Relaxed structures from a DFT study of Mg on Co's site at the prismatic ⟨a⟩ edge dislocation in Co (P63/mmc)

They can include metastable forms and reference structures, such as a clean host or a free molecule. Learned potentials proposed many of the starting structures, and made any amorphous part.

The defect in the dipole's cell (Co647Mg, net moment 1070.2 μB), relaxed in RPBE with the first 418 atoms held:
648
Lattice="34.2018 0 0 1.196 26.1624 0 0 0 8.156" pbc="T T T"
Co 28.325 1.156 0.001
Co 30.947 1.248 0.001
Co 17.907 1.325 0.001
Co 15.282 1.448 0.001
Co 33.582 1.363 0.001
Co 2.027 1.491 0.001
Co 4.681 1.609 0.001
Co 12.645 1.569 0.001
Co 7.336 1.68 0.001
Co 10.004 1.654 0.001
Co 21.863 3.33 0.001
Co 24.433 3.286 0.001
Co 27.003 3.29 0.001
Co 29.584 3.343 0.001
Co 19.279 3.416 0.001
Co 32.184 3.433 0.001
Co 0.604 3.548 0.001
Co 16.681 3.523 0.001
Co 14.055 3.643 0.001
Co 3.256 3.677 0.001
Co 5.948 3.788 0.001
Co 8.689 3.794 0.001
Co 11.393 3.764 0.001
Co 20.625 5.539 0.001
Co 23.17 5.476 0.001
Co 25.712 5.454 0
Co 28.258 5.478 0
Co 30.814 5.542 0
Co 18.069 5.632 0.001
Co 33.387 5.639 0
Co 15.489 5.74 0.001
Co 1.791 5.756 0
Co 4.462 5.893 0
Co 12.86 5.859 0.001
Co 7.307 5.96 0.001
Co 10.089 5.976 0.001
Co 24.451 7.643 0
Co 26.961 7.641 0
Co 21.945 7.691 0.001
Co 29.471 7.686 0
Co 19.448 7.778 0.001
Co 31.973 7.774 0
Co 16.964 7.889 0.001
Co 34.456 7.896 0.001
Co 14.511 8.026 0.001
Co 2.693 8.055 0.001
Co 12.108 8.194 0.001
Co 5.075 8.252 0.001
Co 7.418 8.374 0.002
Co 9.756 8.363 0.001
Co 33.101 10.05 0.001
Co 18.301 10.056 0.001
Co 1.332 10.203 0.001
Co 15.864 10.191 0.001
Co 13.442 10.341 0.001
Co 3.75 10.373 0.001
Co 6.172 10.517 0.001
Co 11.025 10.488 0.001
Co 8.597 10.565 0.001
Co 34.24 12.359 0.001
Co 2.466 12.515 0.001
Co 14.72 12.501 0.001
Co 4.905 12.645 0.001
Co 12.286 12.629 0.001
Co 7.365 12.718 0.001
Co 9.833 12.71 0.001
Co 1.202 14.665 0.001
Co 3.648 14.791 0.001
Co 13.531 14.785 0.001
Co 6.114 14.875 0.001
Co 8.594 14.902 0.001
Co 11.071 14.87 0.001
Co 2.369 16.935 0.001
Co 4.845 17.024 0.001
Co 12.322 17.026 0.001
Co 7.337 17.072 0.001
Co 9.833 17.072 0.001
Co 1.031 19.062 0.001
Co 3.535 19.158 0.001
Co 6.054 19.223 0.001
Co 8.577 19.248 0.001
Co 11.097 19.229 0.001
Co 13.61 19.169 0.001
Co 2.163 21.256 0.001
Co 4.732 21.344 0.001
Co 14.95 21.284 0.001
Co 7.291 21.399 0.001
Co 9.845 21.406 0.001
Co 12.396 21.365 0.001
Co 34.966 23.315 0.001
Co 3.377 23.429 0.001
Co 5.975 23.517 0.001
Co 11.141 23.542 0.001
Co 13.726 23.47 0.001
Co 8.561 23.56 0.001
Co 17.711 25.425 0.001
Co 33.546 25.354 0.001
Co 1.986 25.481 0.001
Co 15.089 25.548 0.001
Co 4.62 25.599 0.001
Co 12.473 25.646 0.001
Co 7.243 25.683 0.001
Co 9.857 25.705 0.001
Co 29.657 0.562 2.04
Co 16.566 0.744 2.04
Co 32.291 0.679 2.04
Co 0.731 0.806 2.04
Co 3.376 0.924 2.04
Co 13.939 0.867 2.04
Co 6.025 1.021 2.04
Co 8.662 1.047 2.04
Co 11.309 0.97 2.04
Co 23.138 2.623 2.04
Co 25.718 2.604 2.04
Co 28.304 2.644 2.04
Co 20.552 2.698 2.04
Co 30.901 2.732 2.04
Co 17.96 2.802 2.04
Co 33.513 2.845 2.04
Co 15.352 2.922 2.04
Co 1.942 2.969 2.04
Co 12.724 3.042 2.04
Co 4.597 3.087 2.04
Co 10.064 3.137 2.04
Co 7.308 3.195 2.04
Co 21.884 4.802 2.04
Co 24.435 4.759 2.039
Co 26.988 4.764 2.04
Co 29.547 4.817 2.04
Co 19.329 4.884 2.04
Co 32.116 4.905 2.04
Co 0.498 5.011 2.04
Co 16.766 4.986 2.04
Co 3.113 5.12 2.04
Co 14.178 5.092 2.04
Co 5.794 5.2 2.04
Co 8.76 5.176 2.04
Co 11.54 5.184 2.04
Co 23.183 6.936 2.039
Co 25.704 6.915 2.039
Co 28.227 6.94 2.039
Co 20.671 6.998 2.04
Co 30.746 7.003 2.039
Co 18.172 7.089 2.04
Co 33.251 7.098 2.04
Co 1.523 7.213 2.04
Co 15.695 7.195 2.04
Co 3.937 7.349 2.04
Co 13.263 7.314 2.04
Co 10.896 7.438 2.04
Co 6.281 7.463 2.041
Co 8.582 7.479 2.041
Co 19.489 9.227 2.04
Co 31.914 9.225 2.04
Co 17.037 9.339 2.04
Co 34.367 9.346 2.04
Co 2.593 9.495 2.04
Co 14.605 9.47 2.04
Co 12.192 9.616 2.04
Co 5.001 9.655 2.04
Co 9.791 9.741 2.04
Co 7.399 9.761 2.041
Co 33.081 11.494 2.04
Co 1.31 11.644 2.04
Co 15.879 11.634 2.04
Co 3.734 11.798 2.04
Co 13.454 11.774 2.04
Co 6.161 11.919 2.04
Co 11.028 11.897 2.04
Co 8.596 11.958 2.04
Co 34.246 13.8 2.04
Co 14.705 13.942 2.04
Co 2.472 13.952 2.04
Co 4.911 14.076 2.04
Co 7.362 14.142 2.04
Co 9.819 14.136 2.04
Co 12.267 14.062 2.04
Co 1.183 16.109 2.04
Co 3.635 16.233 2.04
Co 13.528 16.227 2.04
Co 6.105 16.314 2.04
Co 8.584 16.34 2.04
Co 11.061 16.309 2.04
Co 2.308 18.386 2.04
Co 4.811 18.475 2.04
Co 7.321 18.523 2.04
Co 9.83 18.522 2.04
Co 12.336 18.475 2.04
Co 35.093 20.521 2.04
Co 3.465 20.619 2.04
Co 13.654 20.628 2.04
Co 6.022 20.685 2.04
Co 8.568 20.71 2.04
Co 11.11 20.689 2.04
Co 33.674 22.612 2.04
Co 2.094 22.727 2.04
Co 4.695 22.818 2.04
Co 12.416 22.836 2.04
Co 14.999 22.752 2.04
Co 7.276 22.873 2.04
Co 9.846 22.879 2.04
Co 32.25 24.669 2.04
Co 16.37 24.843 2.04
Co 34.897 24.797 2.04
Co 3.33 24.912 2.04
Co 5.953 25.005 2.04
Co 8.555 25.049 2.04
Co 11.148 25.03 2.04
Co 13.756 24.95 2.04
Co 28.325 1.156 4.079
Co 30.947 1.248 4.079
Co 17.907 1.325 4.079
Co 15.282 1.448 4.079
Co 33.582 1.363 4.079
Co 2.027 1.491 4.079
Co 4.681 1.609 4.079
Co 12.645 1.569 4.079
Co 7.336 1.68 4.079
Co 10.004 1.654 4.079
Co 21.863 3.33 4.079
Co 24.433 3.286 4.079
Co 27.003 3.29 4.079
Co 29.584 3.343 4.079
Co 19.279 3.416 4.079
Co 32.184 3.433 4.079
Co 0.604 3.548 4.078
Co 16.681 3.523 4.079
Co 14.055 3.643 4.079
Co 3.256 3.677 4.079
Co 5.948 3.788 4.079
Co 8.689 3.794 4.079
Co 11.393 3.764 4.079
Co 20.625 5.539 4.079
Co 23.17 5.476 4.079
Co 25.712 5.454 4.078
Co 28.258 5.478 4.078
Co 30.814 5.542 4.078
Co 18.069 5.632 4.079
Co 33.387 5.639 4.078
Co 15.489 5.74 4.079
Co 1.791 5.756 4.078
Co 4.462 5.893 4.078
Co 12.86 5.859 4.079
Co 7.307 5.96 4.079
Co 10.089 5.976 4.079
Co 24.451 7.643 4.078
Co 26.961 7.641 4.078
Co 21.945 7.691 4.079
Co 29.471 7.686 4.078
Co 19.448 7.778 4.079
Co 31.973 7.774 4.078
Co 16.964 7.889 4.079
Co 34.456 7.897 4.079
Co 14.511 8.026 4.079
Co 2.693 8.055 4.079
Co 12.108 8.194 4.079
Co 5.075 8.252 4.079
Co 7.418 8.374 4.08
Co 9.756 8.363 4.079
Co 33.101 10.05 4.079
Co 18.301 10.056 4.079
Co 1.332 10.203 4.079
Co 15.864 10.191 4.079
Co 13.442 10.341 4.079
Co 3.75 10.373 4.079
Co 6.172 10.517 4.079
Co 11.025 10.488 4.079
Co 8.597 10.565 4.079
Co 34.24 12.359 4.079
Co 2.466 12.515 4.079
Co 14.72 12.501 4.079
Co 4.905 12.645 4.079
Co 12.286 12.629 4.079
Co 7.365 12.718 4.079
Co 9.833 12.71 4.079
Co 1.202 14.665 4.079
Co 3.648 14.791 4.079
Co 13.531 14.785 4.079
Co 6.114 14.875 4.079
Co 8.594 14.902 4.079
Co 11.071 14.87 4.079
Co 2.369 16.935 4.079
Co 4.845 17.024 4.079
Co 12.322 17.026 4.079
Co 7.337 17.072 4.079
Co 9.833 17.072 4.079
Co 1.031 19.062 4.079
Co 3.535 19.158 4.079
Co 6.054 19.223 4.079
Co 8.577 19.248 4.079
Co 11.097 19.229 4.079
Co 13.61 19.169 4.079
Co 2.163 21.256 4.079
Co 4.732 21.344 4.079
Co 14.95 21.284 4.079
Co 7.291 21.399 4.079
Co 9.845 21.406 4.079
Co 12.396 21.365 4.079
Co 34.966 23.315 4.079
Co 3.377 23.429 4.079
Co 5.975 23.517 4.079
Co 11.141 23.542 4.079
Co 13.726 23.47 4.079
Co 8.561 23.56 4.079
Co 17.711 25.425 4.079
Co 33.546 25.354 4.079
Co 1.986 25.481 4.079
Co 15.089 25.548 4.079
Co 4.62 25.599 4.079
Co 12.473 25.646 4.079
Co 7.243 25.683 4.079
Co 9.857 25.705 4.079
Co 29.657 0.562 6.118
Co 16.566 0.744 6.118
Co 32.291 0.679 6.118
Co 0.731 0.806 6.118
Co 3.376 0.924 6.118
Co 13.939 0.867 6.118
Co 6.025 1.021 6.118
Co 8.662 1.047 6.118
Co 11.309 0.97 6.118
Co 23.138 2.623 6.118
Co 25.718 2.604 6.118
Co 28.304 2.644 6.118
Co 20.552 2.698 6.118
Co 30.901 2.732 6.118
Co 17.96 2.802 6.118
Co 33.513 2.845 6.118
Co 15.352 2.922 6.118
Co 1.942 2.969 6.118
Co 12.724 3.042 6.118
Co 4.597 3.087 6.118
Co 10.064 3.137 6.118
Co 7.308 3.195 6.118
Co 21.884 4.802 6.118
Co 24.435 4.759 6.117
Co 26.988 4.764 6.118
Co 29.547 4.817 6.118
Co 19.329 4.884 6.118
Co 32.116 4.905 6.118
Co 0.498 5.011 6.118
Co 16.766 4.986 6.118
Co 3.113 5.12 6.118
Co 14.178 5.092 6.118
Co 5.794 5.2 6.118
Co 8.76 5.176 6.118
Co 11.54 5.184 6.118
Co 23.183 6.936 6.117
Co 25.704 6.915 6.117
Co 28.227 6.94 6.117
Co 20.671 6.998 6.118
Co 30.746 7.003 6.117
Co 18.172 7.089 6.118
Co 33.251 7.098 6.118
Co 1.523 7.213 6.118
Co 15.695 7.195 6.118
Co 3.937 7.349 6.118
Co 13.263 7.314 6.118
Co 10.896 7.438 6.118
Co 6.281 7.463 6.119
Co 8.582 7.479 6.119
Co 19.489 9.227 6.118
Co 31.914 9.225 6.118
Co 17.037 9.339 6.118
Co 34.367 9.346 6.118
Co 2.593 9.495 6.118
Co 14.605 9.47 6.118
Co 12.192 9.616 6.118
Co 5.001 9.655 6.118
Co 9.791 9.741 6.118
Co 7.399 9.761 6.119
Co 33.081 11.494 6.118
Co 1.31 11.644 6.118
Co 15.879 11.634 6.118
Co 3.734 11.798 6.118
Co 13.454 11.774 6.118
Co 6.161 11.919 6.118
Co 11.028 11.897 6.118
Co 8.596 11.958 6.118
Co 34.246 13.8 6.118
Co 14.705 13.942 6.118
Co 2.472 13.952 6.118
Co 4.911 14.076 6.118
Co 7.362 14.142 6.118
Co 9.819 14.136 6.118
Co 12.267 14.062 6.118
Co 1.183 16.109 6.118
Co 3.635 16.233 6.118
Co 13.528 16.227 6.118
Co 6.105 16.314 6.118
Co 8.584 16.34 6.118
Co 11.061 16.309 6.118
Co 2.308 18.386 6.118
Co 4.811 18.475 6.118
Co 7.321 18.523 6.118
Co 9.83 18.522 6.118
Co 12.336 18.475 6.118
Co 35.093 20.521 6.118
Co 3.465 20.619 6.118
Co 13.654 20.628 6.118
Co 6.022 20.685 6.118
Co 8.568 20.71 6.118
Co 11.11 20.689 6.118
Co 33.674 22.612 6.118
Co 2.094 22.727 6.118
Co 4.695 22.818 6.118
Co 12.416 22.836 6.118
Co 14.999 22.752 6.118
Co 7.276 22.873 6.118
Co 9.846 22.879 6.118
Co 32.25 24.669 6.118
Co 16.37 24.843 6.118
Co 34.897 24.797 6.118
Co 3.33 24.912 6.118
Co 5.953 25.005 6.118
Co 8.555 25.049 6.118
Co 11.148 25.03 6.118
Co 13.756 24.95 6.118
Co 23.129 1.138 0.001
Co 25.724 1.115 0.001
Co 20.519 1.221 0
Co 25.699 9.819 0
Co 28.178 9.844 0
Co 20.753 9.938 0.001
Co 23.22 9.852 0.001
Co 30.648 9.926 0
Co 26.921 12.013 0.001
Co 22.014 12.099 0.002
Co 29.372 12.081 0
Co 19.579 12.228 0.001
Co 31.811 12.204 0
Co 17.148 12.363 0.001
Co 23.255 14.249 0.001
Co 25.689 14.19 -0.001
Co 30.549 14.356 0
Co 18.407 14.535 0.001
Co 32.973 14.513 0.001
Co 15.974 14.667 0.001
Co 26.87 16.41 0.027
Co 22.114 16.563 0.024
Co 31.691 16.659 0.001
Co 17.25 16.828 0.001
Co 34.119 16.812 0
Co 14.795 16.94 0.001
Co 21.016 18.857 0
Co 32.769 18.948 -0.001
Co 18.583 18.972 0.003
Co 16.108 19.079 0.001
Co 25.494 20.993 0.029
Co 28.464 20.972 0.006
Co 31.159 21.04 0.002
Co 20.091 21.08 0
Co 17.509 21.182 0
Co 33.78 21.151 0.001
Co 24.203 23.043 0
Co 29.675 23.073 0.003
Co 18.917 23.249 0
Co 32.333 23.19 0.001
Co 16.316 23.368 0.001
Co 25.614 25.123 0.002
Co 28.253 25.142 0
Co 22.96 25.204 0.002
Co 30.9 25.236 0.001
Co 21.802 0.531 2.04
Co 24.422 0.468 2.04
Co 27.037 0.482 2.04
Co 19.181 0.63 2.04
Co 21.958 9.138 2.04
Co 24.448 9.09 2.039
Co 26.946 9.088 2.039
Co 29.438 9.135 2.039
Co 23.211 11.291 2.039
Co 25.689 11.256 2.039
Co 28.171 11.28 2.039
Co 20.749 11.378 2.04
Co 30.637 11.364 2.039
Co 18.31 11.501 2.04
Co 24.453 13.432 2.039
Co 26.92 13.435 2.039
Co 21.998 13.536 2.039
Co 29.381 13.506 2.039
Co 31.821 13.638 2.04
Co 19.566 13.668 2.04
Co 17.137 13.806 2.04
Co 23.263 15.644 2.039
Co 25.699 15.568 2.039
Co 28.13 15.624 2.039
Co 20.842 15.827 2.04
Co 30.547 15.772 2.04
Co 18.421 15.98 2.04
Co 32.958 15.952 2.04
Co 15.983 16.112 2.04
Co 26.99 17.793 2.038
Mg 24.593 17.908 2.039
Co 29.274 17.886 2.039
Co 22.139 17.989 2.04
Co 19.768 18.148 2.04
Co 31.625 18.098 2.04
Co 17.312 18.278 2.04
Co 34.04 18.262 2.04
Co 14.833 18.39 2.04
Co 26.906 20.189 2.041
Co 21.407 20.323 2.04
Co 29.788 20.261 2.041
Co 18.781 20.431 2.04
Co 24.057 20.373 2.04
Co 32.483 20.405 2.04
Co 16.207 20.536 2.04
Co 25.583 22.411 2.04
Co 28.31 22.374 2.04
Co 20.206 22.535 2.04
Co 22.839 22.472 2.04
Co 31.014 22.479 2.04
Co 17.591 22.646 2.04
Co 24.267 24.537 2.04
Co 26.945 24.497 2.04
Co 21.608 24.63 2.04
Co 29.595 24.55 2.04
Co 18.987 24.725 2.04
Co 26.87 16.41 4.05
Co 23.129 1.138 4.079
Co 25.724 1.115 4.079
Co 20.519 1.221 4.08
Co 25.699 9.819 4.078
Co 28.178 9.844 4.078
Co 20.753 9.938 4.079
Co 23.22 9.852 4.078
Co 30.648 9.926 4.079
Co 24.464 12.017 4.081
Co 26.922 12.013 4.077
Co 22.014 12.099 4.077
Co 29.372 12.081 4.078
Co 19.579 12.228 4.078
Co 31.811 12.204 4.079
Co 17.148 12.363 4.079
Co 23.255 14.249 4.077
Co 25.689 14.19 4.078
Co 28.119 14.24 4.081
Co 20.835 14.401 4.081
Co 30.549 14.356 4.078
Co 18.407 14.535 4.078
Co 32.973 14.513 4.079
Co 15.974 14.667 4.079
Co 24.493 16.387 4.135
Co 29.279 16.497 4.082
Co 22.114 16.563 4.054
Co 19.687 16.7 4.08
Co 31.691 16.659 4.079
Co 17.25 16.828 4.079
Co 34.119 16.812 4.079
Co 14.795 16.94 4.079
Co 28.031 18.702 4.082
Co 30.368 18.805 4.081
Co 21.016 18.857 4.079
Co 32.769 18.948 4.081
Co 18.584 18.972 4.077
Co 16.108 19.079 4.079
Co 22.713 21.021 4.082
Co 25.494 20.994 4.052
Co 28.463 20.973 4.075
Co 31.159 21.04 4.079
Co 20.091 21.08 4.08
Co 17.509 21.182 4.08
Co 33.78 21.151 4.079
Co 24.203 23.043 4.08
Co 26.957 22.973 4.082
Co 21.53 23.148 4.082
Co 29.675 23.073 4.078
Co 18.917 23.249 4.08
Co 32.333 23.19 4.079
Co 16.316 23.368 4.08
Co 25.614 25.123 4.078
Co 28.253 25.142 4.08
Co 22.96 25.204 4.079
Co 30.9 25.236 4.079
Co 20.326 25.311 4.081
Co 25.733 18.709 4.22
Co 23.383 18.792 4.162
Co 21.803 0.524 6.118
Co 24.421 0.463 6.118
Co 27.035 0.479 6.118
Co 19.186 0.625 6.118
Co 21.959 9.138 6.118
Co 24.448 9.09 6.117
Co 26.945 9.089 6.117
Co 29.438 9.135 6.117
Co 23.21 11.29 6.117
Co 25.69 11.256 6.117
Co 28.17 11.283 6.117
Co 20.75 11.378 6.118
Co 30.635 11.367 6.117
Co 18.309 11.501 6.118
Co 24.451 13.446 6.117
Co 26.919 13.434 6.117
Co 21.994 13.528 6.117
Co 29.379 13.51 6.117
Co 31.819 13.641 6.118
Co 19.562 13.666 6.118
Co 17.135 13.806 6.118
Co 25.698 15.591 6.117
Co 28.114 15.637 6.117
Co 23.248 15.658 6.117
Co 20.841 15.826 6.118
Co 30.538 15.778 6.117
Co 18.419 15.977 6.118
Co 32.954 15.953 6.118
Co 15.982 16.112 6.118
Co 24.518 17.775 6.116
Co 26.904 17.764 6.116
Co 22.154 17.939 6.117
Co 29.235 17.899 6.117
Co 19.763 18.144 6.118
Co 31.607 18.098 6.118
Co 17.314 18.279 6.118
Co 34.034 18.261 6.118
Co 14.833 18.39 6.118
Co 24.209 20.211 6.118
Co 26.959 20.209 6.119
Co 21.429 20.294 6.118
Co 29.799 20.265 6.119
Co 18.789 20.427 6.118
Co 32.483 20.405 6.118
Co 16.208 20.535 6.118
Co 22.874 22.418 6.118
Co 25.582 22.372 6.118
Co 28.324 22.376 6.119
Co 20.22 22.521 6.118
Co 31.016 22.482 6.118
Co 17.595 22.644 6.118
Co 24.271 24.52 6.118
Co 26.939 24.487 6.118
Co 21.624 24.608 6.118
Co 29.596 24.552 6.118
Co 18.992 24.72 6.118
Co 25.732 18.709 8.013
Co 24.493 16.387 8.099
Co 23.383 18.792 8.072
Co 24.464 12.017 8.153
Co 28.119 14.24 8.153
Co 20.835 14.401 8.154
Co 29.279 16.497 8.153
Co 19.687 16.699 8.155
Co 28.03 18.702 8.151
Co 30.367 18.805 8.155
Co 22.713 21.021 8.155
Co 26.957 22.973 8.155
Co 21.53 23.147 8.154
Co 20.326 25.311 8.155
